Relaxed structures from a DFT study of an adlayer of atomic Co on Co/Si-terminated CoSi2(110)

They can include metastable forms and reference structures, such as a clean host or a free molecule. Learned potentials proposed many of the starting structures, and made any amorphous part.

A slab (Co31Si60, net moment 1.6 μB), relaxed in rev-vdW-DF2 with the first 54 atoms held:
91
Lattice="11.3475 0 0 -3.7825 10.6985 0 0 0 22.5" pbc="T T F"
Co 0 0 6
Si 6.935 0.446 6
Si 9.456 1.337 6
Co 5.043 1.783 6
Si 0.63 2.229 6
Si 3.152 3.12 6
Co -1.261 3.566 6
Si 5.674 4.012 6
Si 8.195 4.904 6
Co 3.783 5.349 6
Si -0.63 5.795 6
Si 1.891 6.687 6
Co -2.522 7.132 6
Si 4.413 7.578 6
Si 6.935 8.47 6
Co 2.522 8.915 6
Si -1.891 9.361 6
Si 0.63 10.253 6
Si 1.261 0.446 7.891
Co 8.195 0.892 7.891
Si 3.783 1.337 7.891
Si 6.304 2.229 7.891
Co 1.891 2.675 7.891
Si 8.826 3.12 7.891
Si 0 4.012 7.891
Co 6.935 4.458 7.891
Si 2.522 4.904 7.891
Si 5.043 5.795 7.891
Co 0.63 6.241 7.891
Si 7.565 6.687 7.891
Si -1.261 7.578 7.891
Co 5.674 8.024 7.891
Si 1.261 8.47 7.891
Si 3.782 9.361 7.891
Co -0.63 9.807 7.891
Si 6.304 10.253 7.891
Co 0 0 9.783
Si 6.935 0.446 9.783
Si 9.456 1.337 9.783
Co 5.043 1.783 9.783
Si 0.63 2.229 9.783
Si 3.152 3.12 9.783
Co -1.261 3.566 9.783
Si 5.674 4.012 9.783
Si 8.195 4.904 9.783
Co 3.783 5.349 9.783
Si -0.63 5.795 9.783
Si 1.891 6.687 9.783
Co -2.522 7.132 9.783
Si 4.413 7.578 9.783
Si 6.935 8.47 9.783
Co 2.522 8.915 9.783
Si -1.891 9.361 9.783
Si 0.63 10.253 9.783
Co 1.89 2.685 11.647
Co 0.638 6.24 11.637
Co 5.665 8.025 11.638
Co -0.628 9.802 11.647
Si 1.259 0.449 11.693
Co 8.197 0.881 11.65
Si 3.788 1.341 11.688
Si 6.298 2.225 11.688
Si 8.828 3.118 11.693
Si -0.024 4.012 11.701
Co 6.932 4.463 11.651
Si 2.537 4.907 11.692
Si 5.031 5.793 11.691
Si 7.573 6.699 11.693
Si -1.269 7.567 11.694
Si 1.273 8.472 11.691
Si 3.767 9.357 11.692
Si 6.329 10.253 11.701
Si 6.906 0.416 13.52
Si 9.456 1.324 13.52
Si 0.636 2.243 13.523
Si 3.176 3.148 13.523
Si 5.631 4.017 13.518
Si 8.188 4.902 13.525
Si -1.878 9.364 13.528
Si 0.668 10.245 13.521
Co 0.022 0.015 13.574
Co 5.042 1.783 13.554
Co 10.067 3.552 13.574
Co 3.774 5.38 13.593
Si -0.644 5.786 13.573
Si 1.688 6.611 13.582
Co -2.522 7.133 13.557
Si 4.615 7.654 13.582
Si 6.95 8.48 13.572
Co 2.529 8.884 13.593
Co 3.152 7.132 15.101

A slab (Co33Si60), relaxed in rev-vdW-DF2 with the first 54 atoms held:
93
Lattice="11.3475 0 0 -3.7825 10.6985 0 0 0 22.5" pbc="T T F"
Co 0 0 6
Si 6.935 0.446 6
Si 9.456 1.337 6
Co 5.043 1.783 6
Si 0.63 2.229 6
Si 3.152 3.12 6
Co -1.261 3.566 6
Si 5.674 4.012 6
Si 8.195 4.904 6
Co 3.783 5.349 6
Si -0.63 5.795 6
Si 1.891 6.687 6
Co -2.522 7.132 6
Si 4.413 7.578 6
Si 6.935 8.47 6
Co 2.522 8.915 6
Si -1.891 9.361 6
Si 0.63 10.253 6
Si 1.261 0.446 7.891
Co 8.195 0.892 7.891
Si 3.783 1.337 7.891
Si 6.304 2.229 7.891
Co 1.891 2.675 7.891
Si 8.826 3.12 7.891
Si 0 4.012 7.891
Co 6.935 4.458 7.891
Si 2.522 4.904 7.891
Si 5.043 5.795 7.891
Co 0.63 6.241 7.891
Si 7.565 6.687 7.891
Si -1.261 7.578 7.891
Co 5.674 8.024 7.891
Si 1.261 8.47 7.891
Si 3.782 9.361 7.891
Co -0.63 9.807 7.891
Si 6.304 10.253 7.891
Co 0 0 9.783
Si 6.935 0.446 9.783
Si 9.456 1.337 9.783
Co 5.043 1.783 9.783
Si 0.63 2.229 9.783
Si 3.152 3.12 9.783
Co -1.261 3.566 9.783
Si 5.674 4.012 9.783
Si 8.195 4.904 9.783
Co 3.783 5.349 9.783
Si -0.63 5.795 9.783
Si 1.891 6.687 9.783
Co -2.522 7.132 9.783
Si 4.413 7.578 9.783
Si 6.935 8.47 9.783
Co 2.522 8.915 9.783
Si -1.891 9.361 9.783
Si 0.63 10.253 9.783
Si 1.231 0.437 11.609
Si 3.813 1.347 11.61
Si -0.03 4.003 11.609
Si 2.552 4.913 11.61
Si -1.291 7.568 11.61
Si 1.291 8.48 11.61
Co 8.195 0.892 11.703
Si 6.29 2.224 11.703
Co 1.891 2.675 11.69
Si 8.839 3.126 11.702
Co 6.934 4.458 11.703
Si 5.029 5.791 11.703
Co 0.63 6.241 11.69
Si 7.578 6.692 11.702
Co 5.673 8.024 11.702
Si 3.769 9.357 11.703
Co -0.631 9.807 11.69
Si 6.318 10.258 11.703
Si 6.83 0.411 13.475
Co 2.521 0.892 13.469
Si 9.561 1.374 13.474
Si 5.569 3.977 13.475
Co 1.261 4.458 13.469
Si 8.3 4.94 13.475
Si 4.308 7.543 13.475
Co 0 8.024 13.469
Si 7.039 8.506 13.475
Co 0.075 0.027 13.562
Co 4.968 1.758 13.562
Co -1.186 3.593 13.562
Co 3.707 5.324 13.562
Co -2.447 7.159 13.562
Co 2.446 8.89 13.562
Si 0.677 2.246 13.804
Si 3.105 3.105 13.804
Si -0.584 5.812 13.804
Si 1.844 6.671 13.804
Si -1.844 9.378 13.804
Si 0.583 10.237 13.804

A slab (Co33Si60), relaxed in rev-vdW-DF2 with the first 54 atoms held:
93
Lattice="11.3475 0 0 -3.7825 10.6985 0 0 0 22.5" pbc="T T F"
Co 0 0 6
Si 6.935 0.446 6
Si 9.456 1.337 6
Co 5.043 1.783 6
Si 0.63 2.229 6
Si 3.152 3.12 6
Co -1.261 3.566 6
Si 5.674 4.012 6
Si 8.195 4.904 6
Co 3.783 5.349 6
Si -0.63 5.795 6
Si 1.891 6.687 6
Co -2.522 7.132 6
Si 4.413 7.578 6
Si 6.935 8.47 6
Co 2.522 8.915 6
Si -1.891 9.361 6
Si 0.63 10.253 6
Si 1.261 0.446 7.891
Co 8.195 0.892 7.891
Si 3.783 1.337 7.891
Si 6.304 2.229 7.891
Co 1.891 2.675 7.891
Si 8.826 3.12 7.891
Si 0 4.012 7.891
Co 6.935 4.458 7.891
Si 2.522 4.904 7.891
Si 5.043 5.795 7.891
Co 0.63 6.241 7.891
Si 7.565 6.687 7.891
Si -1.261 7.578 7.891
Co 5.674 8.024 7.891
Si 1.261 8.47 7.891
Si 3.782 9.361 7.891
Co -0.63 9.807 7.891
Si 6.304 10.253 7.891
Co 0 0 9.783
Si 6.935 0.446 9.783
Si 9.456 1.337 9.783
Co 5.043 1.783 9.783
Si 0.63 2.229 9.783
Si 3.152 3.12 9.783
Co -1.261 3.566 9.783
Si 5.674 4.012 9.783
Si 8.195 4.904 9.783
Co 3.783 5.349 9.783
Si -0.63 5.795 9.783
Si 1.891 6.687 9.783
Co -2.522 7.132 9.783
Si 4.413 7.578 9.783
Si 6.935 8.47 9.783
Co 2.522 8.915 9.783
Si -1.891 9.361 9.783
Si 0.63 10.253 9.783
Si 6.267 2.208 11.62
Co 1.895 2.666 11.634
Si 8.876 3.124 11.623
Si -1.298 7.575 11.608
Si 1.3 8.484 11.623
Si 3.744 9.354 11.62
Si 6.341 10.274 11.624
Si 1.248 0.445 11.712
Co 8.194 0.891 11.721
Si 3.793 1.343 11.711
Si 0.002 4.002 11.716
Co 6.944 4.449 11.684
Si 2.523 4.896 11.699
Si 5.036 5.791 11.691
Co 0.616 6.259 11.69
Si 7.567 6.685 11.698
Co 5.675 8.03 11.682
Co -0.63 9.795 11.69
Co 7.551 2.731 13.494
Co 0.008 8.034 13.514
Co 5.046 9.743 13.497
Co 11.276 0.029 13.581
Co 5.106 1.784 13.579
Si 0.695 2.244 13.565
Si 3.126 3.077 13.581
Co 10.062 3.497 13.583
Si 5.62 4.042 13.6
Si 8.239 4.963 13.58
Co 3.774 5.333 13.583
Si -0.652 5.716 13.582
Si 1.937 6.691 13.591
Co -2.463 7.153 13.563
Si 4.393 7.514 13.599
Si 7.001 8.445 13.576
Co 2.527 8.941 13.556
Si -1.957 9.412 13.597
Si 0.655 10.304 13.559
Si 6.991 0.461 13.81
Si 9.363 1.301 13.85

A slab (Co33Si60), relaxed in rev-vdW-DF2 with the first 54 atoms held:
93
Lattice="11.3475 0 0 -3.7825 10.6985 0 0 0 22.5" pbc="T T F"
Co 0 0 6
Si 6.935 0.446 6
Si 9.456 1.337 6
Co 5.043 1.783 6
Si 0.63 2.229 6
Si 3.152 3.12 6
Co -1.261 3.566 6
Si 5.674 4.012 6
Si 8.195 4.904 6
Co 3.783 5.349 6
Si -0.63 5.795 6
Si 1.891 6.687 6
Co -2.522 7.132 6
Si 4.413 7.578 6
Si 6.935 8.47 6
Co 2.522 8.915 6
Si -1.891 9.361 6
Si 0.63 10.253 6
Si 1.261 0.446 7.891
Co 8.195 0.892 7.891
Si 3.783 1.337 7.891
Si 6.304 2.229 7.891
Co 1.891 2.675 7.891
Si 8.826 3.12 7.891
Si 0 4.012 7.891
Co 6.935 4.458 7.891
Si 2.522 4.904 7.891
Si 5.043 5.795 7.891
Co 0.63 6.241 7.891
Si 7.565 6.687 7.891
Si -1.261 7.578 7.891
Co 5.674 8.024 7.891
Si 1.261 8.47 7.891
Si 3.782 9.361 7.891
Co -0.63 9.807 7.891
Si 6.304 10.253 7.891
Co 0 0 9.783
Si 6.935 0.446 9.783
Si 9.456 1.337 9.783
Co 5.043 1.783 9.783
Si 0.63 2.229 9.783
Si 3.152 3.12 9.783
Co -1.261 3.566 9.783
Si 5.674 4.012 9.783
Si 8.195 4.904 9.783
Co 3.783 5.349 9.783
Si -0.63 5.795 9.783
Si 1.891 6.687 9.783
Co -2.522 7.132 9.783
Si 4.413 7.578 9.783
Si 6.935 8.47 9.783
Co 2.522 8.915 9.783
Si -1.891 9.361 9.783
Si 0.63 10.253 9.783
Si 1.215 0.443 11.622
Si 3.819 1.36 11.623
Si 6.266 2.209 11.623
Si 8.864 3.14 11.623
Si -0.036 3.989 11.623
Si 2.568 4.907 11.622
Co 5.674 8.024 11.645
Co 8.192 0.911 11.687
Co 1.891 2.675 11.712
Co 6.938 4.438 11.687
Si 5.036 5.793 11.716
Co 0.634 6.23 11.681
Si 7.57 6.686 11.699
Si -1.263 7.578 11.694
Si 1.263 8.47 11.694
Si 3.778 9.362 11.699
Co -0.634 9.817 11.681
Si 6.312 10.255 11.716
Co 2.553 0.848 13.491
Co 7.565 2.675 13.516
Co 1.229 4.501 13.491
Co 0.052 0.037 13.584
Si 6.898 0.417 13.594
Si 9.509 1.315 13.563
Co 5.027 1.8 13.556
Co -1.245 3.549 13.556
Si 5.621 4.035 13.563
Si 8.232 4.932 13.594
Co 3.731 5.312 13.584
Si -0.679 5.831 13.605
Si 1.903 6.739 13.612
Co 8.816 7.141 13.587
Si 4.437 7.56 13.556
Si 6.911 8.488 13.556
Co 2.531 8.907 13.587
Si -1.903 9.308 13.612
Si 0.679 10.216 13.605
Si 0.691 2.252 13.799
Si 3.091 3.098 13.799

A slab (Co36Si60), relaxed in rev-vdW-DF2 with the first 54 atoms held:
96
Lattice="11.3475 0 0 -3.7825 10.6985 0 0 0 22.5" pbc="T T F"
Co 0 0 6
Si 6.935 0.446 6
Si 9.456 1.337 6
Co 5.043 1.783 6
Si 0.63 2.229 6
Si 3.152 3.12 6
Co -1.261 3.566 6
Si 5.674 4.012 6
Si 8.195 4.904 6
Co 3.783 5.349 6
Si -0.63 5.795 6
Si 1.891 6.687 6
Co -2.522 7.132 6
Si 4.413 7.578 6
Si 6.935 8.47 6
Co 2.522 8.915 6
Si -1.891 9.361 6
Si 0.63 10.253 6
Si 1.261 0.446 7.891
Co 8.195 0.892 7.891
Si 3.783 1.337 7.891
Si 6.304 2.229 7.891
Co 1.891 2.675 7.891
Si 8.826 3.12 7.891
Si 0 4.012 7.891
Co 6.935 4.458 7.891
Si 2.522 4.904 7.891
Si 5.043 5.795 7.891
Co 0.63 6.241 7.891
Si 7.565 6.687 7.891
Si -1.261 7.578 7.891
Co 5.674 8.024 7.891
Si 1.261 8.47 7.891
Si 3.782 9.361 7.891
Co -0.63 9.807 7.891
Si 6.304 10.253 7.891
Co 0 0 9.783
Si 6.935 0.446 9.783
Si 9.456 1.337 9.783
Co 5.043 1.783 9.783
Si 0.63 2.229 9.783
Si 3.152 3.12 9.783
Co -1.261 3.566 9.783
Si 5.674 4.012 9.783
Si 8.195 4.904 9.783
Co 3.783 5.349 9.783
Si -0.63 5.795 9.783
Si 1.891 6.687 9.783
Co -2.522 7.132 9.783
Si 4.413 7.578 9.783
Si 6.935 8.47 9.783
Co 2.522 8.915 9.783
Si -1.891 9.361 9.783
Si 0.63 10.253 9.783
Si 1.218 0.431 11.639
Si 3.826 1.352 11.639
Si 6.26 2.214 11.641
Si 8.87 3.135 11.64
Si -0.043 3.997 11.639
Si 2.565 4.918 11.64
Si 5 5.78 11.641
Si 7.609 6.701 11.641
Si -1.304 7.563 11.639
Si 1.304 8.484 11.64
Si 3.739 9.346 11.641
Si 6.348 10.268 11.641
Co 8.195 0.891 11.697
Co 1.891 2.674 11.696
Co 6.934 4.458 11.697
Co 0.631 6.24 11.696
Co 5.674 8.024 11.696
Co -0.63 9.807 11.696
Co 2.522 0.891 13.482
Co 7.566 2.675 13.483
Co 1.261 4.457 13.482
Co 6.304 6.24 13.483
Co 0 8.023 13.482
Co 5.044 9.807 13.483
Co 0.001 0 13.609
Co 5.043 1.782 13.609
Co -1.26 3.566 13.609
Co 3.782 5.348 13.609
Co -2.521 7.132 13.609
Co 2.521 8.915 13.609
Si 6.939 0.447 13.75
Si 9.452 1.335 13.752
Si 0.636 2.23 13.752
Si 3.146 3.118 13.752
Si 5.678 4.013 13.751
Si 8.191 4.902 13.751
Si -0.625 5.796 13.752
Si 1.886 6.684 13.752
Si 4.418 7.579 13.751
Si 6.93 8.467 13.751
Si -1.886 9.363 13.752
Si 0.625 10.25 13.752

A slab (Co36Si60, net moment 1.4 μB), relaxed in rev-vdW-DF2 with the first 54 atoms held:
96
Lattice="11.3475 0 0 -3.7825 10.6985 0 0 0 22.5" pbc="T T F"
Co 0 0 6
Si 6.935 0.446 6
Si 9.456 1.337 6
Co 5.043 1.783 6
Si 0.63 2.229 6
Si 3.152 3.12 6
Co -1.261 3.566 6
Si 5.674 4.012 6
Si 8.195 4.904 6
Co 3.783 5.349 6
Si -0.63 5.795 6
Si 1.891 6.687 6
Co -2.522 7.132 6
Si 4.413 7.578 6
Si 6.935 8.47 6
Co 2.522 8.915 6
Si -1.891 9.361 6
Si 0.63 10.253 6
Si 1.261 0.446 7.891
Co 8.195 0.892 7.891
Si 3.783 1.337 7.891
Si 6.304 2.229 7.891
Co 1.891 2.675 7.891
Si 8.826 3.12 7.891
Si 0 4.012 7.891
Co 6.935 4.458 7.891
Si 2.522 4.904 7.891
Si 5.043 5.795 7.891
Co 0.63 6.241 7.891
Si 7.565 6.687 7.891
Si -1.261 7.578 7.891
Co 5.674 8.024 7.891
Si 1.261 8.47 7.891
Si 3.782 9.361 7.891
Co -0.63 9.807 7.891
Si 6.304 10.253 7.891
Co 0 0 9.783
Si 6.935 0.446 9.783
Si 9.456 1.337 9.783
Co 5.043 1.783 9.783
Si 0.63 2.229 9.783
Si 3.152 3.12 9.783
Co -1.261 3.566 9.783
Si 5.674 4.012 9.783
Si 8.195 4.904 9.783
Co 3.783 5.349 9.783
Si -0.63 5.795 9.783
Si 1.891 6.687 9.783
Co -2.522 7.132 9.783
Si 4.413 7.578 9.783
Si 6.935 8.47 9.783
Co 2.522 8.915 9.783
Si -1.891 9.361 9.783
Si 0.63 10.253 9.783
Si 1.215 0.447 11.634
Si 3.827 1.358 11.62
Si 6.265 2.224 11.633
Si 8.87 3.142 11.639
Si -0.042 4 11.629
Si 2.561 4.916 11.629
Si 5.001 5.766 11.632
Si -1.31 7.55 11.649
Si 1.295 8.476 11.608
Co 8.199 0.896 11.692
Co 1.89 2.68 11.689
Co 6.943 4.454 11.725
Co 0.63 6.237 11.693
Si 7.625 6.679 11.655
Co 5.674 8.022 11.686
Si 3.769 9.36 11.71
Co -0.647 9.802 11.709
Si 6.317 10.276 11.712
Co 2.57 0.922 13.461
Co 7.593 2.614 13.514
Co 1.257 4.459 13.479
Co 6.257 6.267 13.496
Co 0.018 8.02 13.465
Si 6.872 8.522 13.517
Co 0.067 0.028 13.637
Si 6.879 0.381 13.568
Si 9.561 1.328 13.572
Co 5.051 1.813 13.583
Co -1.26 3.587 13.593
Co 3.775 5.319 13.585
Co 8.824 7.128 13.64
Si 4.303 7.575 13.58
Co 2.46 8.893 13.587
Si 0.652 2.246 13.743
Si 8.18 4.907 13.746
Si -0.629 5.805 13.712
Si 3.132 3.123 13.753
Si 5.712 4.018 13.784
Si 1.871 6.659 13.787
Si 0.641 10.274 13.783
Si -1.714 9.423 13.877
Co 8.061 8.872 15.273

A slab (Co39Si60, net moment 4.7 μB), relaxed in rev-vdW-DF2 with the first 54 atoms held:
99
Lattice="11.3475 0 0 -3.7825 10.6985 0 0 0 22.5" pbc="T T F"
Co 0 0 6
Si 6.935 0.446 6
Si 9.456 1.337 6
Co 5.043 1.783 6
Si 0.63 2.229 6
Si 3.152 3.12 6
Co -1.261 3.566 6
Si 5.674 4.012 6
Si 8.195 4.904 6
Co 3.783 5.349 6
Si -0.63 5.795 6
Si 1.891 6.687 6
Co -2.522 7.132 6
Si 4.413 7.578 6
Si 6.935 8.47 6
Co 2.522 8.915 6
Si -1.891 9.361 6
Si 0.63 10.253 6
Si 1.261 0.446 7.891
Co 8.195 0.892 7.891
Si 3.783 1.337 7.891
Si 6.304 2.229 7.891
Co 1.891 2.675 7.891
Si 8.826 3.12 7.891
Si 0 4.012 7.891
Co 6.935 4.458 7.891
Si 2.522 4.904 7.891
Si 5.043 5.795 7.891
Co 0.63 6.241 7.891
Si 7.565 6.687 7.891
Si -1.261 7.578 7.891
Co 5.674 8.024 7.891
Si 1.261 8.47 7.891
Si 3.782 9.361 7.891
Co -0.63 9.807 7.891
Si 6.304 10.253 7.891
Co 0 0 9.783
Si 6.935 0.446 9.783
Si 9.456 1.337 9.783
Co 5.043 1.783 9.783
Si 0.63 2.229 9.783
Si 3.152 3.12 9.783
Co -1.261 3.566 9.783
Si 5.674 4.012 9.783
Si 8.195 4.904 9.783
Co 3.783 5.349 9.783
Si -0.63 5.795 9.783
Si 1.891 6.687 9.783
Co -2.522 7.132 9.783
Si 4.413 7.578 9.783
Si 6.935 8.47 9.783
Co 2.522 8.915 9.783
Si -1.891 9.361 9.783
Si 0.63 10.253 9.783
Si 1.226 0.434 11.624
Si 3.825 1.349 11.626
Si 6.267 2.222 11.647
Si 8.868 3.125 11.641
Si -0.037 3.996 11.625
Si 2.529 4.901 11.593
Si 4.99 5.777 11.608
Si -1.252 7.586 11.584
Si 1.31 8.495 11.622
Si 3.752 9.346 11.646
Si 6.341 10.275 11.643
Co 8.196 0.892 11.71
Co 1.893 2.67 11.696
Co 6.947 4.485 11.744
Co 0.635 6.242 11.7
Si 7.637 6.712 11.713
Co 5.702 8.012 11.745
Co -0.629 9.815 11.699
Co 2.525 0.899 13.476
Co 7.577 2.67 13.527
Co 1.24 4.445 13.48
Co 3.66 5.303 13.53
Co 0.057 8.046 13.467
Co 5.053 9.819 13.527
Co 0.019 0.054 13.587
Co 5.037 1.727 13.594
Co -1.22 3.534 13.587
Si 5.505 3.932 13.626
Si 8.364 4.978 13.575
Co 6.077 6.159 13.573
Co -2.34 7.198 13.6
Si 4.236 7.535 13.622
Si 7.113 8.521 13.577
Co 2.495 8.964 13.596
Si 6.971 0.461 13.783
Si 9.436 1.33 13.78
Si 0.682 2.246 13.792
Si 3.115 3.089 13.786
Si -0.559 5.796 13.796
Si 1.857 6.688 13.778
Si -1.832 9.41 13.793
Si 0.592 10.246 13.79
Co 6.983 4.479 15.202
Co 5.725 8.036 15.202
Co 7.554 6.682 15.323

A slab (Co39Si60, net moment 5 μB), relaxed in rev-vdW-DF2 with the first 54 atoms held:
99
Lattice="11.3475 0 0 -3.7825 10.6985 0 0 0 22.5" pbc="T T F"
Co 0 0 6
Si 6.935 0.446 6
Si 9.456 1.337 6
Co 5.043 1.783 6
Si 0.63 2.229 6
Si 3.152 3.12 6
Co -1.261 3.566 6
Si 5.674 4.012 6
Si 8.195 4.904 6
Co 3.783 5.349 6
Si -0.63 5.795 6
Si 1.891 6.687 6
Co -2.522 7.132 6
Si 4.413 7.578 6
Si 6.935 8.47 6
Co 2.522 8.915 6
Si -1.891 9.361 6
Si 0.63 10.253 6
Si 1.261 0.446 7.891
Co 8.195 0.892 7.891
Si 3.783 1.337 7.891
Si 6.304 2.229 7.891
Co 1.891 2.675 7.891
Si 8.826 3.12 7.891
Si 0 4.012 7.891
Co 6.935 4.458 7.891
Si 2.522 4.904 7.891
Si 5.043 5.795 7.891
Co 0.63 6.241 7.891
Si 7.565 6.687 7.891
Si -1.261 7.578 7.891
Co 5.674 8.024 7.891
Si 1.261 8.47 7.891
Si 3.782 9.361 7.891
Co -0.63 9.807 7.891
Si 6.304 10.253 7.891
Co 0 0 9.783
Si 6.935 0.446 9.783
Si 9.456 1.337 9.783
Co 5.043 1.783 9.783
Si 0.63 2.229 9.783
Si 3.152 3.12 9.783
Co -1.261 3.566 9.783
Si 5.674 4.012 9.783
Si 8.195 4.904 9.783
Co 3.783 5.349 9.783
Si -0.63 5.795 9.783
Si 1.891 6.687 9.783
Co -2.522 7.132 9.783
Si 4.413 7.578 9.783
Si 6.935 8.47 9.783
Co 2.522 8.915 9.783
Si -1.891 9.361 9.783
Si 0.63 10.253 9.783
Si 1.226 0.438 11.636
Si 3.827 1.347 11.636
Si 6.262 2.213 11.632
Si 8.853 3.123 11.617
Si -0.055 3.984 11.616
Si 5.026 5.784 11.626
Si 7.61 6.704 11.619
Si -1.3 7.566 11.637
Si 3.746 9.348 11.64
Si 6.352 10.272 11.627
Co 8.194 0.89 11.692
Co 1.906 2.695 11.735
Co 6.943 4.456 11.694
Si 2.609 4.904 11.7
Co 0.642 6.229 11.711
Co 5.666 8.025 11.712
Si 1.306 8.509 11.65
Co -0.624 9.802 11.709
Co 2.534 0.893 13.495
Co 7.558 2.665 13.481
Co 1.125 4.398 13.526
Co 6.362 6.256 13.469
Si 1.982 6.734 13.476
Co -0.018 8.027 13.513
Co 5.075 9.835 13.473
Co 0.017 0.002 13.603
Co 5.05 1.772 13.605
Co 10.028 3.521 13.571
Si -0.782 5.757 13.623
Co 8.806 7.164 13.584
Co 2.564 8.943 13.62
Si 6.956 0.458 13.737
Si 0.603 2.198 13.736
Si 5.713 4.003 13.72
Co 3.915 5.379 13.65
Si 6.957 8.494 13.732
Si 0.646 10.241 13.74
Si 9.441 1.325 13.782
Si 3.178 3.13 13.753
Si 8.177 4.893 13.773
Si -1.875 9.374 13.768
Si 4.59 7.658 13.941
Co 0.738 6.168 15.251
Co 3.052 6.886 15.409
Co 2.491 4.681 15.453

A slab (Co39Si60, net moment 4.4 μB), relaxed in rev-vdW-DF2 with the first 54 atoms held:
99
Lattice="11.3475 0 0 -3.7825 10.6985 0 0 0 22.5" pbc="T T F"
Co 0 0 6
Si 6.935 0.446 6
Si 9.456 1.337 6
Co 5.043 1.783 6
Si 0.63 2.229 6
Si 3.152 3.12 6
Co -1.261 3.566 6
Si 5.674 4.012 6
Si 8.195 4.904 6
Co 3.783 5.349 6
Si -0.63 5.795 6
Si 1.891 6.687 6
Co -2.522 7.132 6
Si 4.413 7.578 6
Si 6.935 8.47 6
Co 2.522 8.915 6
Si -1.891 9.361 6
Si 0.63 10.253 6
Si 1.261 0.446 7.891
Co 8.195 0.892 7.891
Si 3.783 1.337 7.891
Si 6.304 2.229 7.891
Co 1.891 2.675 7.891
Si 8.826 3.12 7.891
Si 0 4.012 7.891
Co 6.935 4.458 7.891
Si 2.522 4.904 7.891
Si 5.043 5.795 7.891
Co 0.63 6.241 7.891
Si 7.565 6.687 7.891
Si -1.261 7.578 7.891
Co 5.674 8.024 7.891
Si 1.261 8.47 7.891
Si 3.782 9.361 7.891
Co -0.63 9.807 7.891
Si 6.304 10.253 7.891
Co 0 0 9.783
Si 6.935 0.446 9.783
Si 9.456 1.337 9.783
Co 5.043 1.783 9.783
Si 0.63 2.229 9.783
Si 3.152 3.12 9.783
Co -1.261 3.566 9.783
Si 5.674 4.012 9.783
Si 8.195 4.904 9.783
Co 3.783 5.349 9.783
Si -0.63 5.795 9.783
Si 1.891 6.687 9.783
Co -2.522 7.132 9.783
Si 4.413 7.578 9.783
Si 6.935 8.47 9.783
Co 2.522 8.915 9.783
Si -1.891 9.361 9.783
Si 0.63 10.253 9.783
Si 3.821 1.355 11.62
Si 6.269 2.23 11.644
Si 8.869 3.134 11.642
Si -0.038 3.996 11.625
Si 2.536 4.899 11.605
Si 4.985 5.778 11.603
Si -1.261 7.573 11.608
Si 1.315 8.489 11.61
Si 3.753 9.349 11.618
Si 6.349 10.279 11.649
Si 1.207 0.428 11.652
Co 8.197 0.904 11.696
Co 1.886 2.666 11.697
Co 6.956 4.488 11.748
Co 0.636 6.236 11.691
Si 7.654 6.72 11.733
Co 5.718 8.01 11.732
Co -0.641 9.811 11.706
Co 2.538 0.913 13.474
Co 7.59 2.652 13.526
Co 1.245 4.443 13.484
Co 3.666 5.34 13.548
Co 6.084 6.172 13.544
Co 0.102 8.052 13.453
Co 5.003 9.806 13.473
Co 5.039 1.752 13.583
Co -1.231 3.557 13.589
Si 5.497 3.945 13.633
Si 8.359 5.006 13.604
Co -2.328 7.24 13.643
Co 2.532 8.938 13.582
Co 7.569 10.675 13.633
Si 9.482 1.329 13.717
Si 0.625 2.202 13.716
Si -0.571 5.809 13.745
Si 4.32 7.571 13.736
Si 0.667 10.266 13.745
Si 6.948 0.464 13.77
Si 3.117 3.11 13.781
Si 1.868 6.686 13.789
Si 6.768 8.408 13.801
Si -1.666 9.45 13.935
Co 6.998 4.373 15.197
Co 7.523 6.634 15.283
Co 8.163 8.85 15.397
